Relaxed structures from a DFT study of interstitial W in HfZrO4 (P-1)

They can include metastable forms and reference structures, such as a clean host or a free molecule. Learned potentials proposed many of the starting structures, and made any amorphous part.

A periodic cell (Hf24O96WZr24, charge +6), relaxed in r2SCAN:
145
Lattice="4.2063 -10.4216 -5.2528 -4.2767 -10.3946 5.2606 -6.9153 -0.0147 -10.4522" pbc="T T T"
Zr -3.679 -10.668 -14.167
O -2.521 -9.099 -13.014
O -4.343 -11.297 -12.247
O -4.305 -6.072 -12.248
Zr -1.018 -10.316 -11.983
Hf -3.195 -12.817 -11.562
Hf -3.17 -7.605 -11.565
O -4.866 -8.673 -11.278
O -4.866 -13.91 -11.243
O -6.797 -16.909 -10.568
O -1.591 -11.706 -10.581
O -6.687 -6.491 -10.559
O -6.704 -11.71 -10.543
O -6.68 -1.286 -10.538
O -1.971 -9.154 -10.394
O -3.861 -6.983 -9.657
O -3.894 -12.194 -9.645
Hf -5.986 -18.409 -9.467
O -3.982 -17.391 -9.529
Hf -5.633 -13.238 -9.375
Hf -5.595 -8.018 -9.365
Hf -5.629 -2.832 -9.371
Hf -0.577 -7.997 -9.324
Zr -2.663 -15.61 -8.999
Zr -2.692 -10.676 -8.971
Zr -7.933 -15.82 -8.921
Zr -7.814 -10.653 -8.901
Zr -7.81 -5.404 -8.911
Zr -2.719 -5.417 -8.947
O 0.671 -9.508 -8.77
O -4.434 -9.588 -8.706
O -4.437 -4.336 -8.678
O -4.455 -14.797 -8.645
O -6.311 -16.994 -7.955
O -1.115 -11.814 -7.963
O -6.259 -6.577 -7.952
O -1.124 -6.577 -7.95
O -6.246 -11.801 -7.943
O -6.22 -1.34 -7.939
O -1.644 -9.06 -7.755
O -6.76 -14.277 -7.71
O -1.633 -14.344 -7.714
O -6.734 -3.843 -7.717
O -6.708 -9.083 -7.602
O -3.527 -16.776 -7.134
O -3.405 -11.335 -7.063
O -8.552 -11.291 -6.987
O 1.683 -11.283 -7.034
O -3.44 -6.106 -7.05
O -8.553 -6.101 -6.945
Zr -5.087 -10.284 -6.842
Zr -0.059 -10.203 -6.763
Zr -5.133 -4.977 -6.761
Zr -5.26 -15.39 -6.729
O -3.984 -18.98 -6.338
Hf -7.427 -12.816 -6.312
Hf -2.241 -12.825 -6.284
Hf -7.374 -7.594 -6.337
Hf -2.236 -7.578 -6.342
O 1.081 -8.65 -6.088
O -3.938 -13.985 -6.02
O -9.133 -13.866 -6.004
O -4.068 -8.677 -6.035
O -3.921 -3.481 -6.022
O -9.14 -8.649 -5.921
Hf -2.021 -18.003 -5.788
O -5.828 -16.888 -5.324
O -0.608 -16.785 -5.255
O -0.694 -11.669 -5.333
O -5.828 -11.634 -5.333
O -0.694 -6.473 -5.346
O -5.902 -6.413 -5.342
O -6.303 -14.312 -5.11
O -1.154 -14.287 -5.092
O -1.221 -9.122 -5.119
O -1.142 -3.902 -5.11
O -6.24 -3.847 -5.12
O -6.515 -8.878 -4.638
O -3.001 -6.878 -4.468
O 2.12 -12.173 -4.434
O -8.176 -12.144 -4.407
O -3.04 -12.121 -4.448
O 2.129 -6.989 -4.425
O -2.971 -1.722 -4.431
O -3.071 -17.301 -4.329
Hf -4.576 -7.993 -4.2
Hf -4.699 -13.266 -4.135
Hf 0.409 -13.191 -4.109
Hf 0.383 -8.022 -4.14
Hf -4.638 -2.79 -4.14
Zr -6.893 -10.836 -3.692
Zr -1.817 -10.624 -3.713
Zr -1.758 -5.395 -3.699
Zr -1.788 -15.704 -3.594
O -3.545 -14.702 -3.375
O 1.552 -14.744 -3.418
O 1.526 -9.554 -3.448
O -3.639 -9.528 -3.362
O -8.658 -9.384 -3.39
O -3.545 -4.34 -3.402
W -7.49 -8.008 -2.856
O -5.658 -6.813 -2.785
O -0.265 -16.957 -2.692
O -5.356 -11.789 -2.699
O -0.262 -11.755 -2.718
O -0.23 -6.556 -2.722
O -0.727 -19.463 -2.455
O -5.876 -14.261 -2.48
O -0.738 -14.237 -2.467
O -0.764 -9.05 -2.484
O -0.726 -3.844 -2.491
O -6.056 -9.129 -2.234
O -2.568 -16.433 -1.757
O -7.735 -11.313 -1.812
O -2.533 -11.276 -1.772
O -2.563 -6.121 -1.804
Zr -4.301 -15.353 -1.463
Zr 0.851 -15.391 -1.509
Zr 0.837 -10.178 -1.504
Zr 0.867 -4.985 -1.505
Zr -4.138 -4.885 -1.461
Zr -4.173 -10.221 -1.428
Hf -1.484 -18.003 -1.117
Hf -1.339 -7.591 -1.067
Hf -1.302 -2.367 -1.078
Hf -6.495 -12.804 -1.043
Hf -1.366 -12.795 -1.037
O -3.1 -13.841 -0.768
O -3.037 -3.427 -0.777
O -3.087 -8.648 -0.722
O -4.943 -11.648 -0.063
O -0.431 -19.566 0.096
O -0.283 -14.333 0.128
O -0.26 -3.916 0.118
O -0.257 -9.121 0.155
O -5.31 -9.101 0.287
O -2.127 -12.112 0.837
O -2.052 -6.922 0.853
Hf -3.842 -13.192 1.127
Hf -3.679 -8.003 1.251
Zr -6.07 -10.627 1.616
O -2.707 -14.723 1.821
O -2.584 -9.507 1.898
O -4.472 -11.747 2.558
Zr -3.37 -10.197 3.763

A periodic cell (Hf24O96WZr24, charge +1, atomic moments summing to 0.9 μB), relaxed in r2SCAN:
145
Lattice="4.2063 -10.4216 -5.2528 -4.2767 -10.3946 5.2606 -6.9153 -0.0147 -10.4522" pbc="T T T"
Zr -3.622 -10.708 -14.183
O -2.506 -9.084 -12.973
O -4.384 -11.422 -12.31
O -4.287 -6.123 -12.26
Zr -0.907 -10.235 -11.983
Hf -3.14 -12.847 -11.54
Hf -3.146 -7.638 -11.541
O -4.829 -8.729 -11.248
O -4.749 -14.124 -11.102
O -6.737 -17.005 -10.661
O -6.72 -11.705 -10.568
O -1.578 -11.72 -10.589
O -6.686 -6.508 -10.567
O -6.677 -1.324 -10.568
O -2.045 -9.152 -10.361
O -7.057 -14.422 -10.322
W -5.357 -15.729 -9.729
O -3.936 -12.051 -9.74
O -3.879 -6.974 -9.661
O -3.963 -17.339 -9.6
Hf -5.675 -18.595 -9.375
Hf -5.6 -8.043 -9.359
Hf -0.481 -8.039 -9.399
Hf -5.586 -2.839 -9.362
Hf -5.626 -13.075 -9.328
Zr -7.955 -15.87 -8.905
Zr -2.637 -15.785 -8.896
Zr -7.872 -10.62 -8.921
Zr -2.7 -10.631 -8.942
Zr -7.8 -5.454 -8.941
Zr -2.692 -5.446 -8.945
O 0.689 -9.547 -8.697
O -4.417 -4.351 -8.657
O -4.431 -9.528 -8.63
O -4.245 -14.447 -8.484
O -6.19 -16.954 -8.097
O -1.131 -11.774 -7.978
O -6.227 -6.575 -7.953
O -1.106 -6.577 -7.985
O -6.286 -11.712 -7.914
O -6.231 -1.382 -7.943
O -1.569 -14.261 -7.716
O -6.725 -14.231 -7.668
O -1.613 -9.066 -7.74
O -6.753 -9.05 -7.713
O -6.722 -3.879 -7.712
O 1.7 -11.299 -7.069
O -8.587 -6.184 -7.09
O -3.443 -16.473 -7.03
O -8.594 -11.311 -7.015
O -3.454 -11.329 -7.045
O -3.408 -6.099 -7.029
Zr -0.032 -10.21 -6.776
Zr -5.155 -15.341 -6.681
Zr -5.157 -10.184 -6.725
Zr -5.127 -4.993 -6.734
Hf -2.292 -18.009 -6.343
Hf -7.406 -12.794 -6.278
Hf -2.259 -12.806 -6.317
Hf -7.369 -7.608 -6.322
Hf -2.241 -7.606 -6.323
O 1.153 -8.7 -6.061
O -4.01 -19.087 -6.044
O -9.1 -13.901 -5.988
O -9.075 -8.727 -5.978
O -3.957 -8.683 -6.023
O -3.924 -3.477 -6.035
O -3.945 -13.9 -5.944
O -5.854 -16.897 -5.361
O -0.726 -16.907 -5.382
O -0.699 -11.7 -5.363
O -0.671 -6.503 -5.356
O -5.82 -11.691 -5.315
O -5.83 -6.488 -5.338
O -6.291 -14.33 -5.069
O -1.165 -14.346 -5.132
O -6.295 -9.127 -5.094
O -1.158 -9.147 -5.125
O -6.216 -3.909 -5.091
O -1.117 -3.934 -5.12
O 2.09 -12.133 -4.49
O 2.115 -6.979 -4.475
O -3.056 -17.355 -4.449
O -8.145 -12.155 -4.384
O -3.009 -12.142 -4.415
O -2.992 -6.953 -4.427
O -2.958 -1.745 -4.425
Hf 0.379 -13.21 -4.183
Hf 0.404 -8.046 -4.153
Hf -4.73 -13.219 -4.1
Hf -4.712 -8.024 -4.134
Hf -4.662 -2.813 -4.128
Zr -1.883 -15.838 -3.76
Zr -6.93 -10.644 -3.684
Zr -1.821 -10.632 -3.714
Zr -1.79 -5.44 -3.72
O 1.616 -14.674 -3.48
O -3.576 -14.736 -3.403
O -8.673 -9.579 -3.392
O -3.549 -9.537 -3.421
O 1.598 -9.537 -3.43
O -3.514 -4.346 -3.44
O -0.308 -16.983 -2.817
O -5.356 -11.762 -2.699
O -0.233 -11.76 -2.741
O -5.322 -6.575 -2.717
O -0.195 -6.572 -2.738
O -0.761 -19.468 -2.513
O -5.867 -14.258 -2.465
O -0.789 -14.225 -2.549
O -5.858 -9.056 -2.488
O -0.717 -9.063 -2.501
O -0.705 -3.856 -2.499
O -2.566 -16.503 -1.813
O -7.659 -11.287 -1.758
O -2.539 -11.299 -1.788
O -2.5 -6.088 -1.805
Zr 0.763 -15.443 -1.732
Zr -4.285 -15.397 -1.497
Zr -4.274 -10.181 -1.507
Zr 0.866 -10.198 -1.536
Zr -4.222 -4.991 -1.503
Zr 0.868 -4.978 -1.51
Hf -1.428 -18.028 -1.115
Hf -6.491 -12.8 -1.059
Hf -1.383 -12.788 -1.096
Hf -1.344 -7.596 -1.092
Hf -1.338 -2.389 -1.102
O -3.059 -13.902 -0.772
O -3.061 -8.679 -0.805
O -3.055 -3.459 -0.815
O -4.916 -11.68 -0.092
O -0.326 -19.599 0.103
O -5.4 -9.122 0.117
O -0.256 -9.131 0.115
O -0.239 -3.933 0.108
O -2.108 -12.151 0.811
O -2.124 -6.916 0.775
Hf -3.847 -13.207 1.108
Hf -3.832 -8.014 1.066
Zr -6.059 -10.614 1.536
O -2.662 -9.51 1.814
O -2.682 -14.691 1.851
O -4.474 -11.753 2.519
Zr -3.394 -10.198 3.724

A periodic cell (Hf24O96WZr24, charge +3, atomic moments summing to 0.9 μB), relaxed in r2SCAN:
145
Lattice="4.2063 -10.4216 -5.2528 -4.2767 -10.3946 5.2606 -6.9153 -0.0147 -10.4522" pbc="T T T"
Zr -3.641 -10.69 -14.17
O -2.482 -8.945 -12.954
O -4.363 -11.361 -12.263
O -4.182 -6.118 -12.283
Zr -0.894 -10.215 -11.974
Hf -3.119 -12.799 -11.523
Hf -3.219 -7.687 -11.422
O -4.892 -8.721 -11.192
O -4.773 -14.039 -11.15
O -6.665 -17.026 -10.681
O -6.726 -11.739 -10.563
O -1.574 -11.699 -10.569
O -6.677 -1.325 -10.558
O -6.68 -6.49 -10.533
O -6.981 -14.507 -10.313
O -2.054 -9.156 -10.337
W -5.09 -15.801 -10.099
O -3.927 -12.094 -9.672
O -3.902 -17.403 -9.609
O -3.922 -6.968 -9.594
Hf -5.671 -18.604 -9.367
Hf -0.487 -8.037 -9.39
Hf -5.579 -2.813 -9.35
Hf -5.649 -13.069 -9.311
Hf -5.656 -8.046 -9.307
Zr -7.952 -15.845 -8.922
Zr -2.527 -15.806 -8.858
Zr -7.886 -10.622 -8.903
Zr -2.703 -10.629 -8.914
Zr -7.792 -5.385 -8.922
Zr -2.703 -5.422 -8.936
O 0.692 -9.53 -8.686
O -4.338 -14.599 -8.641
O -4.438 -9.523 -8.621
O -4.438 -4.351 -8.641
O -5.992 -16.682 -8.358
O -1.126 -11.773 -7.96
O -1.117 -6.562 -7.992
O -6.272 -11.698 -7.921
O -6.327 -6.562 -7.896
O -6.234 -1.337 -7.933
O -1.581 -14.267 -7.721
O -6.707 -14.197 -7.697
O -6.754 -9.052 -7.693
O -1.608 -9.056 -7.727
O -6.736 -3.841 -7.698
O 1.711 -11.278 -7.055
O -3.419 -16.462 -7.038
O -8.593 -11.312 -7.003
O -3.437 -11.301 -7.017
O -3.409 -6.074 -7.004
Zr -0.026 -10.193 -6.77
Zr -5.172 -15.367 -6.694
Zr -5.142 -10.184 -6.718
O -8.615 -6.019 -6.746
Zr -5.123 -4.972 -6.711
Hf -2.289 -18.012 -6.33
Hf -7.403 -12.793 -6.275
Hf -2.26 -12.802 -6.315
Hf -7.339 -7.642 -6.276
Hf -2.236 -7.59 -6.318
O -4.011 -19.079 -6.032
O -9.097 -13.905 -5.976
O -3.976 -13.876 -6.026
O -9.069 -8.721 -5.982
O -3.95 -8.668 -6.014
O 1.164 -8.683 -6.044
O -3.929 -3.452 -6.027
O -5.883 -16.904 -5.403
O -0.73 -16.896 -5.368
O -0.7 -11.68 -5.357
O -5.824 -11.686 -5.313
O -5.792 -6.483 -5.299
O -0.657 -6.489 -5.35
O -6.295 -14.333 -5.079
O -1.17 -14.333 -5.144
O -6.287 -9.116 -5.094
O -1.142 -9.128 -5.113
O -6.217 -3.902 -5.076
O -1.12 -3.927 -5.108
O -3.071 -17.346 -4.452
O 2.094 -12.122 -4.469
O 2.157 -6.954 -4.475
O -8.137 -12.156 -4.372
O -3.005 -12.149 -4.413
O -2.963 -6.956 -4.399
O -2.949 -1.737 -4.413
Hf 0.356 -13.156 -4.204
Hf -4.74 -13.203 -4.118
Hf -4.683 -8.021 -4.126
Hf 0.411 -8.025 -4.138
Hf -4.65 -2.797 -4.119
Zr -1.926 -15.824 -3.789
Zr -6.926 -10.64 -3.675
Zr -1.832 -10.606 -3.724
Zr -1.778 -5.43 -3.701
O 1.572 -14.684 -3.507
O -3.608 -14.736 -3.431
O -8.68 -9.584 -3.391
O -3.554 -9.537 -3.409
O 1.602 -9.504 -3.4
O -3.515 -4.349 -3.425
O -0.327 -16.959 -2.822
O -5.353 -11.756 -2.697
O -0.24 -11.716 -2.743
O -5.273 -6.577 -2.688
O -0.165 -6.556 -2.72
O -0.855 -14.152 -2.574
O -0.753 -19.449 -2.505
O -5.878 -14.249 -2.466
O -5.86 -9.047 -2.485
O -0.728 -9.037 -2.49
O -0.669 -3.851 -2.482
O -2.555 -16.48 -1.815
Zr 0.636 -15.387 -1.828
O -2.545 -11.264 -1.782
O -2.465 -6.055 -1.752
O -7.653 -11.269 -1.746
Zr -4.293 -15.389 -1.497
Zr -4.288 -10.164 -1.492
Zr 0.837 -10.2 -1.528
Zr -4.195 -4.978 -1.473
Zr 0.889 -4.983 -1.495
Hf -1.433 -18.026 -1.12
Hf -6.485 -12.791 -1.054
Hf -1.431 -12.738 -1.106
Hf -1.333 -7.59 -1.061
Hf -1.331 -2.374 -1.102
O -3.06 -13.899 -0.767
O -3.066 -8.644 -0.787
O -3.059 -3.417 -0.815
O -4.908 -11.674 -0.082
O -0.318 -19.595 0.122
O -5.401 -9.11 0.125
O -0.286 -9.142 0.137
O -0.244 -3.937 0.129
O -2.104 -12.165 0.821
O -2.088 -6.915 0.895
Hf -3.855 -13.202 1.117
Hf -3.826 -8.007 1.08
Zr -6.057 -10.603 1.545
O -2.676 -9.525 1.82
O -2.657 -14.702 1.854
O -4.476 -11.748 2.527
Zr -3.396 -10.198 3.734

A periodic cell (Hf24O96WZr24, charge +5, atomic moments summing to 0.9 μB), relaxed in r2SCAN:
145
Lattice="4.2063 -10.4216 -5.2528 -4.2767 -10.3946 5.2606 -6.9153 -0.0147 -10.4522" pbc="T T T"
Zr -3.651 -10.691 -14.168
O -2.037 -11.759 -13.185
O -2.497 -8.956 -12.96
O -4.386 -11.394 -12.268
O -4.192 -6.115 -12.279
Zr -0.902 -10.218 -11.976
Hf -3.114 -12.811 -11.539
Hf -3.24 -7.699 -11.421
O -4.909 -8.733 -11.203
O -4.797 -14.117 -11.143
O -6.629 -16.978 -10.72
O -6.738 -11.767 -10.572
O -1.598 -11.716 -10.58
O -6.685 -1.303 -10.559
O -6.684 -6.493 -10.538
O -6.959 -14.555 -10.305
O -2.068 -9.168 -10.347
W -5.119 -15.832 -10.17
O -3.929 -17.256 -9.686
O -3.932 -12.159 -9.668
O -3.927 -6.981 -9.596
Hf -5.706 -18.623 -9.353
Hf -0.509 -8.048 -9.398
Hf -5.585 -2.805 -9.359
Hf -5.685 -13.035 -9.31
Hf -5.657 -8.059 -9.322
Zr -7.775 -5.385 -8.954
Zr -8.006 -15.833 -8.902
Zr -7.91 -10.618 -8.912
Zr -2.714 -10.642 -8.924
Zr -2.715 -5.421 -8.944
Zr -2.4 -15.812 -8.819
O -4.391 -14.724 -8.76
O 0.682 -9.526 -8.693
O -4.454 -9.552 -8.643
O -4.457 -4.354 -8.65
O -6.025 -16.684 -8.411
O -1.137 -11.782 -7.969
O -1.13 -6.568 -8.004
O -6.291 -11.691 -7.928
O -6.344 -6.567 -7.901
O -1.587 -14.272 -7.716
O -6.682 -14.191 -7.707
O -6.757 -9.061 -7.716
O -1.629 -9.067 -7.744
O -6.755 -3.848 -7.705
O -3.415 -16.486 -7.09
O 1.701 -11.269 -7.063
O -8.6 -11.301 -7.007
O -3.45 -11.308 -7.03
O -3.417 -6.076 -7.009
Zr -0.044 -10.196 -6.789
Zr -5.186 -15.393 -6.706
Zr -5.142 -10.192 -6.727
O -8.614 -5.997 -6.727
Zr -5.12 -4.978 -6.724
Hf -2.295 -18.032 -6.329
Hf -7.414 -12.791 -6.276
Hf -2.277 -12.801 -6.318
Hf -7.313 -7.676 -6.307
Hf -2.237 -7.593 -6.33
O -3.988 -13.896 -6.072
O 1.148 -8.678 -6.057
O -4.021 -19.088 -6.034
O -9.105 -13.899 -5.982
O -9.062 -8.7 -5.962
O -3.956 -8.672 -6.03
O -3.955 -3.446 -6.038
O -5.893 -16.913 -5.425
O -0.744 -16.895 -5.375
O -0.713 -11.675 -5.37
O -0.656 -6.486 -5.361
O -5.833 -11.684 -5.323
O -5.793 -6.501 -5.284
O -1.171 -14.329 -5.15
O -6.307 -14.34 -5.094
O -6.3 -9.11 -5.107
O -1.148 -9.128 -5.126
O -6.242 -3.937 -5.08
O -1.138 -3.925 -5.121
O -3.101 -17.346 -4.476
O 2.085 -12.105 -4.482
O -3.019 -12.158 -4.43
O -8.15 -12.146 -4.38
O -2.956 -6.965 -4.406
O -2.959 -1.739 -4.42
Hf 0.342 -13.117 -4.239
Hf -4.763 -13.2 -4.135
Hf -4.662 -8.037 -4.143
Hf 0.394 -8.024 -4.145
Hf -4.647 -2.791 -4.132
Zr -1.977 -15.827 -3.829
Zr -6.931 -10.639 -3.681
Zr -1.843 -10.603 -3.739
Zr -1.785 -5.428 -3.715
O -3.631 -14.734 -3.452
O 1.567 -14.665 -3.519
O -3.565 -9.553 -3.422
O -8.668 -9.536 -3.386
O 1.599 -9.5 -3.401
O -3.545 -4.369 -3.436
O -0.334 -16.944 -2.85
O -0.256 -11.712 -2.752
O -5.365 -11.757 -2.708
O -5.233 -6.593 -2.679
O -0.165 -6.552 -2.729
O -0.874 -14.138 -2.59
O -0.759 -19.435 -2.513
O -5.896 -14.248 -2.478
O -5.87 -9.045 -2.5
O -0.736 -9.033 -2.505
O -0.687 -3.839 -2.494
Zr 0.567 -15.369 -1.956
O -2.558 -16.472 -1.839
O -7.668 -11.27 -1.76
O -2.564 -11.252 -1.794
O -2.45 -6.044 -1.749
Zr -4.315 -15.387 -1.51
Zr -4.306 -10.163 -1.501
Zr 0.82 -10.206 -1.543
Zr -4.164 -4.977 -1.454
Zr 0.867 -4.972 -1.496
Hf -1.479 -18.035 -1.139
Hf -6.5 -12.791 -1.068
Hf -1.478 -12.718 -1.113
Hf -1.338 -7.595 -1.071
Hf -1.33 -2.353 -1.114
O -3.073 -13.907 -0.771
O -3.072 -8.641 -0.795
O -3.059 -3.401 -0.826
O -4.922 -11.673 -0.093
O -0.32 -19.563 0.119
O -0.298 -9.15 0.123
O -5.411 -9.112 0.115
O -0.25 -3.929 0.114
O -2.109 -17.353 0.77
O -2.123 -12.159 0.808
O -2.101 -6.899 0.898
Hf -3.886 -13.19 1.109
Hf -3.832 -8.009 1.059
Zr -6.071 -10.598 1.538
O -2.678 -9.509 1.823
O -2.675 -14.678 1.859
O -4.48 -11.731 2.521
Zr -3.397 -10.187 3.726

A periodic cell (Hf24O96WZr24, charge +4), relaxed in r2SCAN:
145
Lattice="4.2063 -10.4216 -5.2528 -4.2767 -10.3946 5.2606 -6.9153 -0.0147 -10.4522" pbc="T T T"
Zr -3.688 -10.707 -14.182
O -2.59 -9.134 -13.022
O -4.352 -11.331 -12.254
O -4.165 -6.103 -12.304
Zr -1.063 -10.402 -11.999
Hf -3.211 -12.857 -11.55
Hf -3.136 -7.667 -11.51
O -4.856 -8.7 -11.273
O -4.886 -13.92 -11.249
O -6.705 -11.727 -10.557
O -1.621 -11.742 -10.567
O -6.665 -6.503 -10.569
O -6.676 -1.322 -10.561
O -6.763 -16.931 -10.533
O -2.02 -9.178 -10.364
O -3.873 -6.986 -9.653
O -3.908 -12.195 -9.635
Hf -5.962 -18.542 -9.528
Hf -5.622 -13.258 -9.358
Hf -5.614 -8.043 -9.375
Hf -5.602 -2.853 -9.393
Hf -0.51 -7.998 -9.323
Zr -7.93 -15.811 -8.949
Zr -2.591 -15.654 -8.936
Zr -7.82 -10.671 -8.932
Zr -2.735 -10.656 -8.922
Zr -7.81 -5.428 -8.914
Zr -2.699 -5.435 -8.942
O -4.417 -14.796 -8.653
O -4.451 -9.56 -8.657
O 0.679 -9.536 -8.74
O -4.435 -4.36 -8.68
O -1.122 -11.765 -7.963
O -5.895 -17.178 -7.851
O -6.257 -11.81 -7.935
O -6.237 -6.589 -7.94
O -1.101 -6.563 -7.949
O -6.249 -1.398 -7.945
W -3.965 -18.226 -7.837
O -6.737 -14.32 -7.726
O -1.61 -14.237 -7.738
O -6.759 -9.072 -7.733
O -1.621 -9.046 -7.742
O -6.736 -3.87 -7.719
O -3.397 -16.482 -6.961
O -8.557 -11.294 -6.995
O -3.424 -11.275 -7.002
O 1.706 -11.274 -7.047
O -3.407 -6.075 -7.024
O -8.537 -6.098 -6.943
Zr -0.048 -10.207 -6.768
Zr -5.124 -4.979 -6.76
Zr -5.197 -15.351 -6.683
Zr -5.16 -10.2 -6.74
Hf -7.35 -7.638 -6.359
Hf -7.401 -12.816 -6.303
Hf -2.257 -12.782 -6.289
Hf -2.244 -7.592 -6.308
O -4.152 -19.003 -6.144
O 1.096 -8.644 -6.099
O -9.108 -13.903 -6.029
O -3.974 -13.875 -6.017
O -9.148 -8.653 -5.991
O -3.985 -8.65 -6.028
O -3.95 -3.44 -6.047
O -5.826 -16.885 -5.282
O -0.555 -16.801 -5.254
O -5.826 -11.703 -5.322
O -0.702 -11.674 -5.33
O -5.84 -6.457 -5.317
O -0.679 -6.474 -5.336
O -6.31 -14.327 -5.099
O -1.183 -14.313 -5.122
O -6.309 -9.144 -5.141
O -1.194 -9.132 -5.113
O -6.238 -3.893 -5.115
O -1.152 -3.908 -5.125
O -2.988 -17.376 -4.432
O -8.161 -12.156 -4.404
O 2.112 -12.204 -4.433
O -3.028 -12.126 -4.392
O 2.157 -7.008 -4.439
O -3.003 -6.935 -4.41
O -2.973 -1.714 -4.434
O -7.99 -7.023 -4.278
Hf -4.722 -7.967 -4.173
Hf 0.395 -8.028 -4.152
Hf -4.735 -13.214 -4.118
Hf 0.381 -13.229 -4.136
Hf -4.649 -2.777 -4.133
Zr -1.83 -15.781 -3.661
Zr -6.939 -10.678 -3.739
Zr -1.836 -10.606 -3.707
Zr -1.775 -5.421 -3.71
O 1.523 -9.58 -3.465
O -8.739 -9.548 -3.462
O 1.558 -14.768 -3.436
O -3.578 -14.735 -3.426
O -3.697 -9.531 -3.375
O -3.507 -4.304 -3.429
O -0.26 -16.978 -2.689
O -0.277 -11.765 -2.729
O -5.399 -11.708 -2.695
O -0.184 -6.571 -2.73
O -5.269 -6.501 -2.659
O -6.252 -8.846 -2.574
O -0.753 -19.458 -2.534
O -0.742 -14.263 -2.495
O -5.878 -14.219 -2.486
O -0.76 -9.05 -2.5
O -0.666 -3.855 -2.503
O -2.579 -16.453 -1.779
O -7.719 -11.232 -1.768
O -2.467 -6.041 -1.767
O -2.525 -11.243 -1.736
Zr -4.315 -15.359 -1.49
Zr 0.848 -15.418 -1.531
Zr -4.2 -10.221 -1.469
Zr 0.831 -10.199 -1.521
Zr 0.893 -5.014 -1.524
Zr -4.17 -4.928 -1.501
Hf -1.474 -18.006 -1.139
Hf -6.513 -12.77 -1.063
Hf -1.361 -12.816 -1.066
Hf -1.337 -7.592 -1.078
Hf -1.323 -2.392 -1.095
Hf -6.173 -7.486 -0.894
O -3.105 -13.846 -0.804
O -3.099 -8.613 -0.79
O -3.055 -3.415 -0.798
O -4.932 -11.668 -0.078
O -0.458 -19.634 0.032
O -0.287 -14.348 0.11
O -5.373 -9.098 0.109
O -0.263 -9.146 0.106
O -0.241 -3.946 0.1
O -2.113 -12.169 0.835
O -2.038 -6.977 0.87
Hf -3.856 -13.2 1.097
Hf -3.746 -8.009 1.169
Zr -6.067 -10.597 1.561
O -2.692 -14.772 1.767
O -2.641 -9.562 1.809
O -4.478 -11.753 2.526
Zr -3.39 -10.234 3.691

A periodic cell (Hf12O48WZr12, charge +4), relaxed in r2SCAN:
73
Lattice="-6.0065 5.1987 -5.2178 -6.0416 -5.2094 -5.2139 -3.3502 0.0228 10.493" pbc="T T T"
O -8.478 -0.884 -7.055
Zr -10.166 0.158 -6.83
Hf -7.302 -2.391 -6.3
Hf -7.319 2.806 -6.313
O -9.153 1.753 -6.018
O -10.889 -1.153 -5.338
O -6.153 -3.911 -5.101
O -6.266 1.278 -5.107
O -8.047 -1.701 -4.425
O -8.052 3.503 -4.426
Hf -9.716 -2.797 -4.129
Hf -9.668 2.424 -4.146
Zr -11.961 -0.371 -3.681
Zr -6.878 -0.187 -3.69
O -8.649 0.888 -3.37
O -10.436 -1.405 -2.701
O -5.321 -1.345 -2.704
O -5.286 3.856 -2.731
O -5.808 1.366 -2.487
O -5.788 -3.836 -2.396
O -11.003 1.241 -2.344
O -12.803 -0.916 -1.808
O -2.486 -0.87 -1.767
O -7.623 4.316 -1.815
O -7.611 -0.877 -1.748
Zr -9.279 0.22 -1.457
Zr -4.197 0.268 -1.498
Zr -14.517 0.162 -1.427
Hf -6.428 -2.347 -1.069
Hf -6.426 2.834 -1.1
O -8.135 1.753 -0.751
O -2.961 1.755 -0.792
O -8.185 -3.43 -0.731
O -10.05 -1.267 -0.102
O -4.926 -1.183 -0.09
O -5.29 1.403 0.111
O -10.385 1.295 0.23
O -5.603 -3.624 0.558
O -12.339 -1.736 0.823
O -7.159 3.481 0.806
O -7.29 -1.636 0.898
Hf -9.168 -2.778 1.026
Hf -8.835 2.417 1.192
Zr -11.149 -0.213 1.537
Zr -0.837 -0.198 1.527
Zr -5.947 -0.021 1.498
O -12.886 0.883 1.735
O -2.57 0.902 1.827
O -7.757 -4.219 1.863
O -7.682 0.941 1.88
W -6.499 -2.778 2.344
O -4.592 -1.524 2.527
O -9.556 -1.361 2.519
O -9.515 3.868 2.599
O -10.055 -3.85 2.761
O -4.889 1.312 2.751
O -10.039 1.36 2.793
O -6.783 -1.028 3.343
Zr -8.492 0.234 3.748
Zr -3.259 0.283 3.749
Hf -5.604 2.801 4.148
O -7.212 -3.364 4.187
Hf -5.349 -2.354 4.496
O -7.271 1.69 4.468
O -9.071 -1.259 5.166
O -3.87 -1.162 5.245
O -9.108 3.932 5.172
O -4.537 1.299 5.341
O -6.31 -1.705 6.145
Hf -8.063 -2.722 6.415
Hf -8.017 2.395 6.354
Zr -5.118 -0.155 6.861
O -6.841 0.912 7.089
